Relaxed surfaces of Hf4SiC2 (Cmcm)

Miller indices refer to the conventional cell with roughly a = 3.4 Å, b = 11.1 Å, c = 11.6 Å. A slab's termination, or an adsorbate's site, needn't be the most stable one. Unless it was free, the lattice is the bulk crystal's, which may come from another functional.

A (130) slab (16 C, 32 Hf and 8 Si atoms), relaxed in RPBE:
56
Lattice="7.5804 0 0 0 11.6382 0 0 0 24.187" pbc="T T F"
Si 7.406 8.729 7.296
Hf 2.434 8.729 7.705
Hf 5.227 7.097 7.938
Hf 5.227 10.361 7.938
C 3.022 6.581 8.125
C 3.022 10.876 8.125
C 5.99 0.721 8.481
C 5.99 5.098 8.481
Hf 0.672 5.904 8.495
Hf 0.672 11.553 8.495
Si 1.611 2.91 8.716
Hf 3.796 1.236 8.876
Hf 3.796 4.583 8.876
Hf 6.548 2.91 8.954
Hf 0.177 8.729 10.098
Si 5.103 8.729 10.063
Hf 2.906 7.104 10.378
Hf 2.906 10.353 10.378
C 0.665 6.525 10.621
C 0.665 10.932 10.621
Hf 5.993 5.83 10.869
Hf 5.993 11.627 10.869
C 3.733 0.72 11.064
C 3.733 5.099 11.064
Hf 1.514 1.287 11.315
Hf 1.514 4.532 11.315
Hf 4.276 2.91 11.513
Si 6.904 2.91 11.577
Si 2.771 8.729 12.61
Hf 5.399 8.729 12.674
Hf 0.581 7.106 12.872
Hf 0.581 10.351 12.872
C 5.943 6.539 13.123
C 5.943 10.918 13.123
Hf 3.682 0.011 13.318
Hf 3.682 5.808 13.318
C 1.429 0.706 13.566
C 1.429 5.113 13.566
Hf 6.77 1.285 13.809
Hf 6.77 4.534 13.809
Hf 1.917 2.91 14.089
Si 4.572 2.91 14.124
Hf 3.128 8.729 15.233
Hf 5.88 7.055 15.311
Hf 5.88 10.403 15.311
Si 0.484 8.729 15.471
Hf 1.423 0.085 15.692
Hf 1.423 5.734 15.692
C 3.686 6.54 15.706
C 3.686 10.917 15.706
C 6.654 0.762 16.062
C 6.654 5.057 16.062
Hf 4.448 1.278 16.249
Hf 4.448 4.541 16.249
Hf 7.241 2.91 16.482
Si 2.269 2.91 16.891

A (130) slab with H added as an adsorbate (16 C, 1 H, 32 Hf and 8 Si atoms), relaxed in RPBE with the first 28 atoms held:
57
Lattice="7.5804 0 0 0 11.6382 0 0 0 24.187" pbc="T T F"
Si 7.406 8.729 6.046
Hf 2.434 8.729 6.455
Hf 5.227 7.097 6.688
Hf 5.227 10.361 6.688
C 3.022 6.581 6.875
C 3.022 10.876 6.875
C 5.99 0.721 7.231
C 5.99 5.098 7.231
Hf 0.672 5.904 7.245
Hf 0.672 11.553 7.245
Si 1.611 2.91 7.466
Hf 3.796 1.236 7.626
Hf 3.796 4.583 7.626
Hf 6.548 2.91 7.704
Hf 0.177 8.729 8.848
Si 5.103 8.729 8.813
Hf 2.906 7.104 9.128
Hf 2.906 10.353 9.128
C 0.665 6.525 9.371
C 0.665 10.932 9.371
Hf 5.993 5.83 9.619
Hf 5.993 11.627 9.619
C 3.733 0.72 9.814
C 3.733 5.099 9.814
Hf 1.514 1.287 10.065
Hf 1.514 4.532 10.065
Hf 4.276 2.91 10.263
Si 6.904 2.91 10.327
Si 2.77 8.729 11.362
Hf 5.398 8.729 11.428
Hf 0.58 7.107 11.622
Hf 0.58 10.351 11.622
C 5.943 6.54 11.879
C 5.943 10.917 11.879
Hf 3.684 0.02 12.073
Hf 3.684 5.799 12.073
C 1.426 0.705 12.316
C 1.426 5.114 12.316
Hf 6.765 1.286 12.556
Hf 6.765 4.533 12.556
Hf 1.91 2.91 12.831
Si 4.562 2.91 12.863
Hf 3.119 8.729 13.991
Hf 5.869 7.047 14.07
Hf 5.869 10.41 14.07
Si 0.477 8.728 14.22
Hf 1.43 0.102 14.446
Hf 1.429 5.717 14.446
C 3.68 6.54 14.462
C 3.68 10.917 14.462
C 6.668 0.753 14.792
C 6.668 5.066 14.792
Hf 4.461 1.304 15.005
Hf 4.461 4.515 15.005
Hf 7.224 2.909 15.239
Si 2.242 2.909 15.608
H 5.363 2.909 16.136

A (130) slab with H added as an adsorbate (16 C, 1 H, 32 Hf and 8 Si atoms), relaxed in RPBE with the first 28 atoms held:
57
Lattice="7.5804 0 0 0 11.6382 0 0 0 24.187" pbc="T T F"
Si 7.406 8.729 6.046
Hf 2.434 8.729 6.455
Hf 5.227 7.097 6.688
Hf 5.227 10.361 6.688
C 3.022 6.581 6.875
C 3.022 10.876 6.875
C 5.99 0.721 7.231
C 5.99 5.098 7.231
Hf 0.672 5.904 7.245
Hf 0.672 11.553 7.245
Si 1.611 2.91 7.466
Hf 3.796 1.236 7.626
Hf 3.796 4.583 7.626
Hf 6.548 2.91 7.704
Hf 0.177 8.729 8.848
Si 5.103 8.729 8.813
Hf 2.906 7.104 9.128
Hf 2.906 10.353 9.128
C 0.665 6.525 9.371
C 0.665 10.932 9.371
Hf 5.993 5.83 9.619
Hf 5.993 11.627 9.619
C 3.733 0.72 9.814
C 3.733 5.099 9.814
Hf 1.514 1.287 10.065
Hf 1.514 4.532 10.065
Hf 4.276 2.91 10.263
Si 6.904 2.91 10.327
Si 2.772 8.729 11.369
Hf 5.401 8.729 11.405
Hf 0.578 7.11 11.619
Hf 0.578 10.347 11.619
C 5.946 6.549 11.878
C 5.946 10.908 11.878
Hf 3.682 0.001 12.069
Hf 3.682 5.818 12.069
C 1.427 0.706 12.316
C 1.427 5.113 12.315
Hf 6.765 1.276 12.561
Hf 6.765 4.543 12.561
Hf 1.91 2.91 12.833
Si 4.571 2.91 12.874
Hf 3.169 8.728 14.005
Hf 5.869 7.078 14.089
Hf 5.869 10.379 14.089
Si 0.507 8.729 14.18
Hf 1.422 0.072 14.435
Hf 1.422 5.747 14.435
C 3.656 6.491 14.431
C 3.655 10.966 14.431
C 6.646 0.761 14.812
C 6.646 5.058 14.811
Hf 4.448 1.282 14.999
Hf 4.448 4.538 14.999
H 5.007 8.729 14.955
Hf 7.239 2.909 15.219
Si 2.263 2.91 15.639
